Relaxed structures from a DFT study of vanadium (V, which isn't a vacancy) on Al's site in Al7BN8 (Cm)

They can include metastable forms and reference structures, such as a clean host or a free molecule. Learned potentials proposed many of the starting structures, and made any amorphous part.

A periodic cell (Al41B6N48V, charge -4, atomic moments summing to 2.8 μB), relaxed in r2SCAN:
96
Lattice="9.7657 0 0.0055 4.8829 -9.1373 0.0027 -0.0177 0 -10.5579" pbc="T T T"
Al 9.746 -6.13 -10.551
Al 4.863 -3.014 -10.552
Al 4.966 -6.084 -10.527
N 12.86 -6.136 -10.501
Al 9.849 -3.058 -10.524
N 7.978 -3.006 -10.505
Al 7.37 -7.645 -9.682
Al 2.487 -1.499 -9.684
Al 12.268 -7.674 -9.572
N 5.474 -7.622 -9.645
N 10.397 -7.528 -9.555
Al 2.466 -4.633 -9.623
N 10.35 -4.596 -9.623
N 5.468 -4.546 -9.625
Al 7.351 -4.51 -9.62
N 5.514 -1.611 -9.563
Al 7.384 -1.468 -9.576
N 10.356 -1.519 -9.641
Al 4.901 -7.625 -7.874
Al 9.782 -1.517 -7.87
N 7.908 -7.733 -7.835
Al 9.833 -7.635 -7.836
N 3.02 -4.656 -7.777
Al 4.935 -4.583 -7.848
Al 9.818 -4.558 -7.845
N 7.905 -4.487 -7.775
Al 4.953 -1.506 -7.842
N 3.028 -1.412 -7.838
N 12.776 -7.358 -7.704
N 7.891 -1.784 -7.708
B 2.458 -0.003 -7.059
Al 7.401 -0.002 -7.067
N 5.527 -6.107 -6.995
Al 7.371 -6.136 -6.963
N 10.567 -6.059 -6.981
B 12.217 -6.052 -6.955
N 5.685 -3.081 -6.985
B 7.333 -3.092 -6.958
Al 2.487 -3.007 -6.966
N 10.409 -3.034 -6.991
N 0.799 -0.002 -7.044
N 5.542 -0.002 -6.957
N 2.96 -0.003 -5.582
N 12.758 -6.053 -5.363
N 7.876 -3.089 -5.367
Al 4.893 -6.107 -5.263
Al 9.776 -3.034 -5.26
Al 0.147 -0.002 -5.271
N 8.026 -0.003 -5.291
N 8.004 -6.123 -5.226
Al 9.877 -6.075 -5.243
Al 4.994 -3.067 -5.247
N 3.121 -3.019 -5.23
Al 4.838 -0.003 -5.217
N 5.538 -7.602 -4.373
N 10.399 -7.599 -4.39
Al 12.268 -7.643 -4.38
N 5.516 -1.543 -4.393
Al 7.386 -1.501 -4.383
N 10.419 -1.539 -4.371
Al 7.451 -7.701 -4.292
N 5.487 -4.608 -4.334
Al 7.372 -4.624 -4.329
Al 2.489 -4.518 -4.33
N 10.37 -4.534 -4.33
Al 2.566 -1.441 -4.295
Al 9.71 -7.713 -2.625
N 12.904 -7.723 -2.576
Al 5.046 -7.609 -2.582
Al 4.928 -4.523 -2.552
Al 9.93 -1.532 -2.579
Al 4.827 -1.431 -2.631
N 8.024 -1.423 -2.579
N 7.903 -4.614 -2.494
Al 9.811 -4.618 -2.549
N 3.022 -4.529 -2.496
N 7.822 -7.25 -2.44
N 2.94 -1.893 -2.444
N 5.949 -0.005 -2.014
Al 2.635 -0.002 -1.838
B 7.461 -0.004 -1.849
N 10.406 -6.157 -1.731
Al 12.256 -6.174 -1.693
N 5.671 -6.03 -1.707
B 7.317 -6.008 -1.687
B 2.434 -3.135 -1.689
N 10.555 -3.11 -1.702
N 5.521 -2.983 -1.732
Al 7.371 -2.97 -1.696
N 0.717 -0.002 -1.734
V 10.013 -9.135 -0.258
N 7.871 -0.003 -0.251
N 7.86 -6.037 -0.08
N 2.977 -3.106 -0.083
Al 0.012 -0.002 -0.015
N 3.034 -0.004 -0.005

A periodic cell (Al41B6N48V, charge -3, atomic moments summing to 1.4 μB), relaxed in r2SCAN:
96
Lattice="9.7657 0 0.0055 4.8829 -9.1373 0.0027 -0.0177 0 -10.5579" pbc="T T T"
Al 4.994 -6.101 -10.527
Al 9.751 -6.081 -10.546
N 12.886 -6.147 -10.501
Al 4.868 -3.061 -10.548
N 8.003 -2.994 -10.504
Al 9.876 -3.041 -10.524
Al 9.662 -0.002 -10.499
Al 7.396 -7.659 -9.673
N 5.51 -7.629 -9.652
Al 2.513 -1.485 -9.675
N 10.417 -7.497 -9.574
Al 2.48 -4.638 -9.624
N 5.48 -4.559 -9.624
N 10.363 -4.583 -9.622
Al 7.363 -4.504 -9.62
N 5.534 -1.645 -9.579
N 10.391 -1.513 -9.648
Al 12.33 -7.712 -9.524
Al 7.447 -1.429 -9.527
Al 4.87 -7.658 -7.888
Al 9.751 -1.483 -7.885
N 7.929 -7.745 -7.825
Al 9.85 -7.609 -7.828
N 3.019 -4.627 -7.782
Al 4.93 -4.606 -7.844
N 7.905 -4.516 -7.779
Al 9.815 -4.537 -7.842
Al 4.97 -1.532 -7.832
N 3.049 -1.4 -7.828
N 12.757 -7.278 -7.671
N 7.872 -1.865 -7.675
Al 7.448 -0.003 -7.173
N 5.522 -6.132 -6.998
Al 7.363 -6.148 -6.972
N 10.556 -6.038 -6.981
B 12.219 -6.016 -6.953
N 5.674 -3.104 -6.983
B 7.335 -3.127 -6.954
Al 2.479 -2.995 -6.975
N 10.404 -3.009 -6.995
N 0.834 -0.002 -7.026
B 2.466 -0.003 -7.044
N 5.567 -0.001 -7.004
N 2.984 -0.003 -5.526
N 12.748 -6.033 -5.353
N 7.866 -3.109 -5.356
Al 4.881 -6.108 -5.273
Al 9.865 -6.068 -5.251
Al 4.983 -3.075 -5.253
Al 9.765 -3.034 -5.269
Al 0.129 -0.002 -5.283
Al 4.874 -0.002 -5.284
N 8.017 -0.002 -5.336
N 7.991 -6.124 -5.225
N 3.109 -3.018 -5.228
N 5.515 -7.607 -4.358
N 10.384 -7.614 -4.399
Al 12.264 -7.64 -4.432
N 5.501 -1.527 -4.401
Al 7.382 -1.503 -4.434
N 10.396 -1.534 -4.356
Al 7.412 -7.672 -4.323
N 5.484 -4.61 -4.335
Al 7.367 -4.626 -4.327
Al 2.485 -4.515 -4.33
N 10.367 -4.533 -4.333
Al 2.528 -1.471 -4.326
N 12.828 -7.731 -2.606
Al 4.978 -7.628 -2.58
Al 9.769 -7.621 -2.635
Al 4.942 -4.553 -2.559
Al 9.824 -4.59 -2.556
Al 4.885 -1.521 -2.638
Al 9.862 -1.513 -2.577
N 7.947 -1.413 -2.608
N 7.878 -7.356 -2.454
N 7.911 -4.653 -2.488
N 3.03 -4.491 -2.491
N 2.994 -1.788 -2.458
N 5.747 -0.002 -1.933
B 7.363 -0.004 -1.878
Al 2.537 -0.003 -1.77
Al 12.266 -6.156 -1.683
N 5.689 -6.069 -1.722
N 10.416 -6.125 -1.72
B 7.338 -6.049 -1.685
B 2.455 -3.095 -1.687
N 10.572 -3.072 -1.718
N 5.532 -3.017 -1.722
Al 7.382 -2.988 -1.686
N 0.657 -0.002 -1.69
N 7.753 -0.002 -0.358
N 7.873 -6.05 -0.096
N 2.991 -3.092 -0.1
N 3.167 -0.003 -0.019
V 5.291 -0.002 -0.035

A periodic cell (Al41B6N48V, charge -3, atomic moments summing to 2.5 μB), relaxed in r2SCAN:
96
Lattice="9.7657 0 0.0055 4.8829 -9.1373 0.0027 -0.0177 0 -10.5579" pbc="T T T"
Al 5.004 -6.113 -10.528
Al 9.765 -6.099 -10.535
N 12.898 -6.138 -10.514
Al 4.881 -3.047 -10.533
N 8.014 -3.004 -10.515
Al 9.886 -3.029 -10.524
N 3.114 -0.005 -10.524
Al 9.633 -0.002 -10.469
Al 7.406 -7.668 -9.635
N 5.518 -7.628 -9.641
Al 2.484 -4.627 -9.643
N 5.488 -4.575 -9.637
N 10.37 -4.568 -9.636
Al 7.369 -4.516 -9.639
Al 2.521 -1.478 -9.637
N 10.398 -1.514 -9.637
Al 12.288 -7.694 -9.53
N 10.416 -7.442 -9.516
N 5.532 -1.694 -9.526
Al 7.405 -1.446 -9.532
Al 4.857 -7.67 -7.891
Al 4.933 -4.607 -7.859
Al 9.817 -4.536 -7.856
Al 9.738 -1.473 -7.886
N 7.926 -7.76 -7.766
Al 9.856 -7.609 -7.82
N 3.02 -4.622 -7.8
N 7.906 -4.522 -7.796
Al 4.976 -1.533 -7.826
N 3.047 -1.386 -7.769
N 12.75 -7.279 -7.67
N 7.864 -1.864 -7.674
Al 7.452 -0.002 -7.171
N 5.514 -6.135 -7
Al 7.354 -6.136 -6.98
N 10.558 -6.022 -6.969
B 12.204 -6.019 -6.96
N 5.675 -3.12 -6.972
B 7.32 -3.124 -6.962
Al 2.47 -3.008 -6.983
N 10.396 -3.007 -6.997
N 0.85 -0.003 -6.997
B 2.46 -0.004 -7.005
N 5.574 -0.002 -6.996
N 12.743 -6.036 -5.353
N 7.86 -3.106 -5.356
N 3.005 -0.004 -5.376
Al 4.869 -6.105 -5.281
Al 9.864 -6.056 -5.254
Al 4.981 -3.087 -5.257
Al 9.751 -3.037 -5.278
Al 0.116 -0.002 -5.275
Al 4.908 -0.001 -5.295
N 8.011 -0.002 -5.327
N 7.989 -6.095 -5.238
N 3.106 -3.047 -5.241
N 5.504 -7.602 -4.359
Al 7.378 -7.6 -4.362
N 10.369 -7.603 -4.404
Al 12.253 -7.635 -4.434
Al 2.495 -1.544 -4.365
N 5.488 -1.537 -4.411
Al 7.372 -1.507 -4.437
N 10.387 -1.539 -4.356
N 5.481 -4.616 -4.331
Al 7.362 -4.614 -4.332
Al 2.479 -4.528 -4.334
N 10.363 -4.525 -4.328
N 12.832 -7.708 -2.618
Al 4.965 -7.633 -2.579
Al 9.821 -7.593 -2.618
Al 4.951 -4.564 -2.555
Al 9.834 -4.575 -2.552
Al 4.938 -1.552 -2.629
Al 9.849 -1.507 -2.576
N 7.95 -1.436 -2.62
N 7.909 -7.49 -2.523
N 7.918 -4.693 -2.494
N 3.036 -4.449 -2.497
N 3.026 -1.653 -2.526
N 5.771 -0.004 -2.069
B 7.345 -0.005 -1.896
N 5.711 -6.093 -1.733
B 7.344 -6.086 -1.692
N 10.431 -6.097 -1.718
Al 12.277 -6.136 -1.685
B 2.461 -3.057 -1.694
N 5.547 -3.041 -1.717
Al 7.393 -3.007 -1.687
N 10.593 -3.045 -1.729
N 0.63 -0.002 -1.679
Al 2.495 -0.003 -1.656
N 7.733 -0.003 -0.372
V 10.203 -9.134 -0.119
N 7.879 -6.078 -0.125
N 2.997 -3.065 -0.127

A periodic cell (Al41B6N48V, charge -3, atomic moments summing to 3.3 μB), relaxed in r2SCAN:
96
Lattice="9.7657 0 0.0055 4.8829 -9.1373 0.0027 -0.0177 0 -10.5579" pbc="T T T"
Al 4.992 -6.084 -10.532
N 12.89 -6.117 -10.527
Al 9.874 -3.057 -10.53
N 8.007 -3.026 -10.53
N 2.946 -0.004 -10.467
Al 9.743 -0.003 -10.531
Al 2.474 -4.621 -9.656
N 5.476 -4.538 -9.651
Al 7.357 -4.522 -9.653
N 5.47 -7.612 -9.626
Al 7.352 -7.637 -9.62
Al 12.263 -7.647 -9.6
N 10.358 -4.603 -9.648
Al 2.47 -1.507 -9.622
Al 7.38 -1.496 -9.604
N 10.352 -1.53 -9.622
N 10.421 -7.519 -9.532
N 5.536 -1.622 -9.535
Al 4.884 -7.639 -7.867
Al 4.937 -4.583 -7.873
Al 9.82 -4.559 -7.87
Al 9.766 -1.503 -7.864
N 7.917 -7.748 -7.767
Al 9.849 -7.627 -7.833
N 3.019 -4.656 -7.806
N 7.904 -4.487 -7.803
Al 4.968 -1.515 -7.835
N 3.036 -1.396 -7.769
N 12.764 -7.364 -7.711
N 7.88 -1.777 -7.716
Al 7.412 -0.002 -7.066
N 5.519 -6.107 -7.003
Al 7.36 -6.11 -6.983
N 10.563 -6.052 -6.976
B 12.197 -6.063 -6.974
N 5.681 -3.088 -6.977
B 7.314 -3.08 -6.976
Al 2.477 -3.033 -6.985
N 10.401 -3.034 -7
N 0.833 -0.002 -7.002
B 2.459 -0.003 -6.997
N 5.553 -0.002 -6.964
N 12.736 -6.066 -5.368
N 7.853 -3.077 -5.372
N 2.998 -0.003 -5.381
Al 4.866 -6.102 -5.286
N 7.998 -6.082 -5.254
N 3.116 -3.06 -5.256
Al 9.748 -3.04 -5.283
Al 0.115 -0.002 -5.265
Al 4.902 -0.002 -5.25
N 8.004 -0.003 -5.276
Al 9.874 -6.073 -5.243
Al 4.991 -3.068 -5.245
N 5.514 -7.595 -4.382
Al 7.388 -7.585 -4.369
N 10.357 -7.607 -4.357
Al 12.242 -7.641 -4.372
Al 2.504 -1.558 -4.373
N 5.474 -1.534 -4.359
Al 7.36 -1.502 -4.375
N 10.395 -1.546 -4.379
N 5.488 -4.617 -4.349
Al 7.368 -4.607 -4.343
Al 2.485 -4.536 -4.345
N 10.371 -4.525 -4.346
N 12.89 -7.697 -2.58
Al 5.008 -7.627 -2.591
Al 4.962 -4.563 -2.569
Al 9.844 -4.578 -2.566
Al 9.89 -1.516 -2.588
N 8.007 -1.447 -2.582
Al 9.832 -7.624 -2.514
N 7.887 -7.46 -2.54
N 7.934 -4.695 -2.512
N 3.053 -4.449 -2.515
N 3.002 -1.684 -2.544
Al 4.948 -1.518 -2.516
N 5.919 -0.001 -2.054
B 7.406 -0.003 -1.829
N 5.712 -6.089 -1.731
B 7.339 -6.098 -1.713
N 10.458 -6.069 -1.727
Al 12.291 -6.116 -1.702
N 5.576 -3.072 -1.73
N 10.596 -3.051 -1.728
B 2.456 -3.047 -1.715
Al 7.409 -3.028 -1.705
N 0.679 -0.002 -1.722
Al 2.55 -0.004 -1.666
V 4.999 -0.003 -0.241
N 7.86 -0.003 -0.244
N 7.862 -6.085 -0.12
N 2.98 -3.059 -0.123
Al 9.777 -6.174 -0.003
Al 4.895 -2.968 -0.006

A periodic cell (Al41B6N48V, charge -1, atomic moments summing to 1.4 μB), relaxed in r2SCAN:
96
Lattice="9.7657 0 0.0055 4.8829 -9.1373 0.0027 -0.0177 0 -10.5579" pbc="T T T"
Al 9.746 -6.073 -10.551
Al 4.863 -3.069 -10.553
Al 5.001 -6.103 -10.535
N 12.893 -6.114 -10.525
N 8.01 -3.029 -10.527
Al 9.884 -3.039 -10.532
N 3.138 -0.003 -10.52
Al 9.691 -0.002 -10.521
Al 7.377 -7.661 -9.642
N 5.486 -7.637 -9.637
Al 12.289 -7.622 -9.578
N 10.397 -7.497 -9.58
Al 2.481 -4.616 -9.644
N 5.485 -4.563 -9.637
N 10.368 -4.578 -9.635
Al 7.364 -4.527 -9.64
N 5.514 -1.644 -9.584
Al 2.495 -1.483 -9.643
Al 7.406 -1.519 -9.581
N 10.368 -1.505 -9.633
Al 4.913 -7.627 -7.862
Al 4.94 -4.593 -7.857
Al 9.824 -4.549 -7.854
Al 9.795 -1.515 -7.859
N 7.915 -7.751 -7.787
Al 9.834 -7.61 -7.831
N 3.026 -4.659 -7.803
N 7.912 -4.485 -7.799
Al 4.952 -1.532 -7.834
N 3.035 -1.393 -7.789
N 12.779 -7.365 -7.721
N 7.894 -1.778 -7.724
Al 7.414 -0.002 -7.078
N 5.53 -6.108 -6.993
Al 7.368 -6.111 -6.979
N 10.569 -6.06 -6.993
B 12.216 -6.062 -6.978
N 5.686 -3.081 -6.995
B 7.332 -3.081 -6.979
Al 2.485 -3.033 -6.982
N 10.412 -3.033 -6.99
N 0.828 -0.002 -7.008
B 2.454 -0.003 -7.005
N 5.552 -0.002 -7.01
N 12.741 -6.062 -5.373
N 7.858 -3.081 -5.377
N 2.991 -0.003 -5.395
Al 4.871 -6.097 -5.277
Al 9.879 -6.074 -5.256
Al 4.996 -3.068 -5.258
Al 9.753 -3.045 -5.274
Al 0.118 -0.002 -5.267
Al 4.894 -0.002 -5.293
N 8.011 -0.002 -5.297
N 8.003 -6.096 -5.246
N 3.12 -3.047 -5.248
N 5.499 -7.596 -4.361
Al 7.376 -7.594 -4.366
N 10.376 -7.626 -4.385
Al 12.259 -7.642 -4.403
Al 2.493 -1.549 -4.369
N 5.494 -1.515 -4.387
Al 7.377 -1.501 -4.406
N 10.381 -1.545 -4.358
N 5.489 -4.605 -4.344
Al 7.37 -4.61 -4.347
Al 2.487 -4.533 -4.349
N 10.372 -4.537 -4.341
N 12.82 -7.731 -2.571
Al 4.965 -7.633 -2.582
Al 9.823 -7.594 -2.614
Al 4.955 -4.562 -2.569
Al 9.837 -4.579 -2.567
Al 4.94 -1.548 -2.616
Al 9.848 -1.509 -2.579
N 7.938 -1.412 -2.573
N 7.916 -7.495 -2.521
N 7.92 -4.695 -2.504
N 3.038 -4.448 -2.506
N 3.033 -1.649 -2.524
N 5.743 -0.002 -1.899
B 7.355 -0.003 -1.824
N 5.708 -6.093 -1.735
B 7.339 -6.087 -1.705
N 10.425 -6.103 -1.715
Al 12.271 -6.117 -1.695
B 2.457 -3.057 -1.708
N 5.543 -3.038 -1.718
Al 7.389 -3.026 -1.697
N 10.591 -3.047 -1.732
N 0.651 -0.002 -1.695
Al 2.507 -0.003 -1.673
N 7.77 -0.002 -0.255
N 7.866 -6.088 -0.122
N 2.984 -3.055 -0.124
V 5.234 -0.002 -0.015

A periodic cell (Al41B6N48V, charge -1, atomic moments summing to 2.2 μB), relaxed in r2SCAN:
96
Lattice="9.7657 0 0.0055 4.8829 -9.1373 0.0027 -0.0177 0 -10.5579" pbc="T T T"
Al 4.865 -3.069 -10.554
Al 5.007 -6.101 -10.535
N 12.897 -6.112 -10.525
N 8.014 -3.031 -10.527
Al 9.89 -3.04 -10.531
N 3.134 -0.003 -10.528
Al 9.68 -0.002 -10.504
Al 7.384 -7.66 -9.64
N 5.497 -7.633 -9.641
Al 12.299 -7.617 -9.576
N 10.405 -7.494 -9.578
Al 2.484 -4.614 -9.643
N 5.487 -4.561 -9.634
N 10.37 -4.58 -9.632
Al 7.367 -4.53 -9.639
N 5.523 -1.647 -9.582
Al 2.502 -1.484 -9.642
Al 7.417 -1.525 -9.579
N 10.379 -1.507 -9.637
Al 4.908 -7.641 -7.87
Al 4.938 -4.599 -7.855
Al 9.822 -4.543 -7.852
Al 9.79 -1.501 -7.866
N 7.921 -7.75 -7.785
Al 9.837 -7.609 -7.829
N 3.023 -4.657 -7.8
N 7.909 -4.487 -7.797
Al 4.956 -1.532 -7.832
N 3.041 -1.395 -7.788
N 12.774 -7.363 -7.72
N 7.89 -1.78 -7.723
Al 7.424 -0.003 -7.078
N 5.526 -6.117 -6.996
Al 7.365 -6.115 -6.978
N 10.568 -6.056 -6.995
B 12.211 -6.053 -6.974
N 5.686 -3.085 -6.996
B 7.328 -3.092 -6.975
Al 2.482 -3.028 -6.981
N 10.408 -3.024 -6.993
N 0.838 -0.002 -7.003
B 2.46 -0.003 -7.002
N 5.56 -0.002 -7.011
N 12.74 -6.062 -5.372
N 7.858 -3.082 -5.375
N 2.994 -0.003 -5.395
Al 4.871 -6.1 -5.279
Al 9.878 -6.072 -5.257
Al 4.995 -3.069 -5.259
Al 9.754 -3.041 -5.276
Al 0.121 -0.002 -5.266
Al 4.895 -0.002 -5.297
N 8.013 -0.002 -5.297
N 8.002 -6.097 -5.245
N 3.119 -3.046 -5.248
N 5.497 -7.597 -4.356
Al 7.374 -7.595 -4.367
N 10.376 -7.625 -4.388
Al 12.259 -7.642 -4.404
Al 2.485 -4.532 -4.351
Al 2.491 -1.548 -4.37
N 5.493 -1.516 -4.39
Al 7.377 -1.5 -4.407
N 10.38 -1.544 -4.353
N 5.487 -4.607 -4.345
Al 7.368 -4.612 -4.348
N 10.37 -4.535 -4.343
N 12.815 -7.733 -2.569
Al 4.961 -7.632 -2.578
Al 9.819 -7.589 -2.619
Al 4.953 -4.564 -2.57
Al 9.836 -4.578 -2.568
Al 4.936 -1.553 -2.621
Al 9.845 -1.509 -2.575
N 7.933 -1.412 -2.571
N 7.913 -7.493 -2.522
N 7.919 -4.696 -2.506
N 3.036 -4.448 -2.508
N 3.029 -1.651 -2.524
N 5.736 -0.002 -1.914
B 7.343 -0.004 -1.831
N 5.709 -6.092 -1.736
B 7.339 -6.088 -1.704
N 10.426 -6.101 -1.718
Al 12.273 -6.115 -1.695
B 2.456 -3.056 -1.708
N 5.543 -3.04 -1.719
Al 7.389 -3.029 -1.696
N 10.591 -3.048 -1.733
N 0.64 -0.001 -1.684
Al 2.497 -0.003 -1.678
N 7.755 -0.003 -0.246
N 7.871 -6.087 -0.123
N 2.988 -3.057 -0.125
Al 9.766 -6.072 0.006
V 5.235 -0.002 -0.023

A periodic cell (Al41B6N48V, charge +1, atomic moments summing to 0.9 μB), relaxed in r2SCAN:
96
Lattice="9.7657 0 0.0055 4.8829 -9.1373 0.0027 -0.0177 0 -10.5579" pbc="T T T"
Al 5.003 -6.098 -10.544
N 12.888 -6.091 -10.536
N 8.006 -3.055 -10.538
Al 9.886 -3.047 -10.541
N 3.155 -0.005 -10.527
V 5.086 -0.001 -10.532
N 5.478 -7.649 -9.64
Al 7.356 -7.638 -9.632
Al 12.283 -7.569 -9.632
N 10.361 -7.55 -9.632
Al 2.476 -4.606 -9.645
N 5.478 -4.551 -9.638
N 10.362 -4.595 -9.635
Al 7.358 -4.541 -9.643
N 5.481 -1.594 -9.638
Al 7.401 -1.577 -9.635
Al 2.475 -1.51 -9.634
N 10.361 -1.496 -9.637
Al 4.948 -7.61 -7.854
Al 4.939 -4.591 -7.858
Al 9.822 -4.555 -7.855
Al 9.831 -1.536 -7.851
N 7.911 -7.741 -7.803
Al 9.815 -7.62 -7.823
N 12.792 -7.496 -7.801
N 3.023 -4.704 -7.804
N 7.907 -4.445 -7.802
N 7.91 -1.654 -7.802
Al 4.935 -1.527 -7.828
N 3.03 -1.408 -7.805
N 5.532 -6.098 -6.996
Al 7.371 -6.091 -6.981
N 10.58 -6.09 -7.019
B 12.211 -6.088 -6.995
Al 2.487 -3.058 -6.983
N 5.697 -3.055 -7.022
B 7.328 -3.061 -6.997
N 10.415 -3.048 -6.993
N 0.817 -0.003 -7.018
B 2.441 -0.006 -6.994
N 5.533 -0.005 -7.005
Al 7.376 -0.006 -6.984
N 12.735 -6.096 -5.4
N 7.853 -3.053 -5.402
N 2.974 -0.006 -5.41
Al 4.87 -6.098 -5.281
N 8.014 -6.098 -5.259
Al 9.889 -6.09 -5.26
Al 5.007 -3.057 -5.262
N 3.131 -3.05 -5.262
Al 9.753 -3.05 -5.277
Al 0.122 -0.005 -5.261
Al 4.872 -0.005 -5.281
N 8.012 -0.006 -5.262
Al 12.259 -7.653 -4.372
N 5.491 -7.595 -4.36
Al 7.369 -7.587 -4.376
N 10.376 -7.643 -4.366
N 5.493 -4.602 -4.364
Al 7.373 -4.609 -4.37
Al 2.491 -4.54 -4.373
N 10.377 -4.546 -4.361
Al 2.485 -1.561 -4.379
N 10.373 -1.552 -4.358
N 5.494 -1.503 -4.368
Al 7.377 -1.496 -4.374
Al 4.961 -7.63 -2.584
Al 9.819 -7.585 -2.605
Al 4.954 -4.566 -2.591
Al 9.835 -4.579 -2.589
Al 4.935 -1.563 -2.607
Al 9.845 -1.517 -2.581
N 12.806 -7.754 -2.52
N 7.915 -7.497 -2.523
N 7.917 -4.701 -2.521
N 3.036 -4.449 -2.525
N 3.031 -1.653 -2.527
N 7.925 -1.395 -2.521
N 5.731 -0.006 -1.782
B 7.371 -0.005 -1.757
N 5.704 -6.094 -1.743
B 7.328 -6.091 -1.728
N 10.424 -6.096 -1.722
Al 12.267 -6.098 -1.705
B 2.446 -3.059 -1.731
Al 7.383 -3.051 -1.706
N 10.588 -3.052 -1.74
N 5.54 -3.05 -1.723
N 0.661 -0.005 -1.71
Al 2.502 -0.006 -1.718
N 7.855 -6.098 -0.12
N 2.972 -3.05 -0.124
N 7.826 -0.004 -0.116
Al 9.741 -6.052 -0.024
Al 4.857 -3.092 -0.024
Al 9.755 -0.004 0.002

A periodic cell (Al41B6N48V, charge +2), relaxed in r2SCAN:
96
Lattice="9.7657 0 0.0055 4.8829 -9.1373 0.0027 -0.0177 0 -10.5579" pbc="T T T"
N 8.008 -9.092 -10.51
Al 9.949 -9.122 -10.545
N 12.914 -6.082 -10.54
N 8.004 -3.029 -10.545
Al 9.88 -3.037 -10.539
N 10.425 -7.574 -9.678
Al 12.29 -7.579 -9.658
V 7.41 -7.547 -9.699
N 5.558 -7.623 -9.635
Al 2.483 -4.599 -9.643
N 10.358 -4.585 -9.632
N 5.497 -4.533 -9.64
Al 7.367 -4.479 -9.621
Al 2.459 -1.498 -9.608
N 5.453 -1.534 -9.632
Al 7.35 -1.543 -9.648
N 10.36 -1.482 -9.623
N 8.048 -7.296 -8.106
Al 9.925 -7.547 -7.908
Al 4.942 -4.567 -7.861
Al 9.822 -4.543 -7.853
Al 9.778 -1.566 -7.859
Al 4.982 -7.618 -7.809
N 12.836 -7.507 -7.813
N 3.037 -4.708 -7.804
N 7.906 -4.34 -7.793
N 7.882 -1.622 -7.804
Al 4.943 -1.496 -7.845
N 2.991 -1.414 -7.737
N 10.38 -9.088 -7.02
Al 12.239 -9.122 -6.986
N 5.545 -6.085 -6.998
N 10.617 -6.06 -7.017
B 12.232 -6.065 -6.984
Al 7.368 -5.944 -6.996
Al 2.477 -3.118 -6.955
N 5.679 -3.026 -7.016
B 7.32 -3.008 -7.002
N 10.41 -3.044 -6.984
N 0.835 -0.065 -6.981
B 2.3 -0.419 -6.771
N 12.739 -6.096 -5.4
N 7.845 -3.035 -5.401
N 2.94 -0.069 -5.42
Al 4.867 -6.089 -5.278
N 8.012 -6.1 -5.293
Al 9.893 -6.092 -5.27
Al 4.999 -3.051 -5.256
Al 9.74 -3.05 -5.267
Al 4.865 -0.005 -5.296
N 7.985 -0.002 -5.262
N 3.119 -3.065 -5.241
Al 0.077 -0.011 -5.221
N 5.482 -7.595 -4.37
Al 7.351 -7.588 -4.411
N 10.349 -7.646 -4.374
Al 12.235 -7.647 -4.373
Al 2.48 -4.554 -4.357
N 5.492 -4.598 -4.366
Al 7.37 -4.597 -4.384
N 10.365 -4.549 -4.359
N 5.471 -1.494 -4.368
Al 7.352 -1.492 -4.369
Al 2.473 -1.611 -4.314
N 10.364 -1.555 -4.341
Al 4.936 -7.622 -2.595
Al 9.834 -7.597 -2.597
N 7.906 -7.483 -2.555
Al 9.834 -4.576 -2.586
Al 4.943 -4.541 -2.596
Al 4.956 -1.532 -2.585
Al 9.818 -1.512 -2.571
N 12.79 -7.742 -2.528
N 7.91 -4.702 -2.542
N 3.028 -4.433 -2.513
N 3.036 -1.644 -2.493
N 7.907 -1.389 -2.525
N 5.706 -6.086 -1.768
B 7.315 -6.081 -1.833
N 5.54 -9.126 -1.718
Al 7.372 -9.126 -1.74
N 10.58 -9.131 -1.749
B 12.222 -9.133 -1.742
N 10.423 -6.088 -1.728
Al 12.267 -6.09 -1.709
B 2.441 -3.046 -1.711
N 5.534 -3.042 -1.715
Al 7.372 -3.043 -1.713
N 10.582 -3.04 -1.732
N 7.867 -6.066 -0.183
N 12.758 -9.134 -0.123
N 2.971 -3.025 -0.099
Al 9.821 -6.076 -0.009
Al 5.022 -6.04 -0.018
Al 4.872 -3.035 -0.003
Al 9.757 -0.022 -0.018
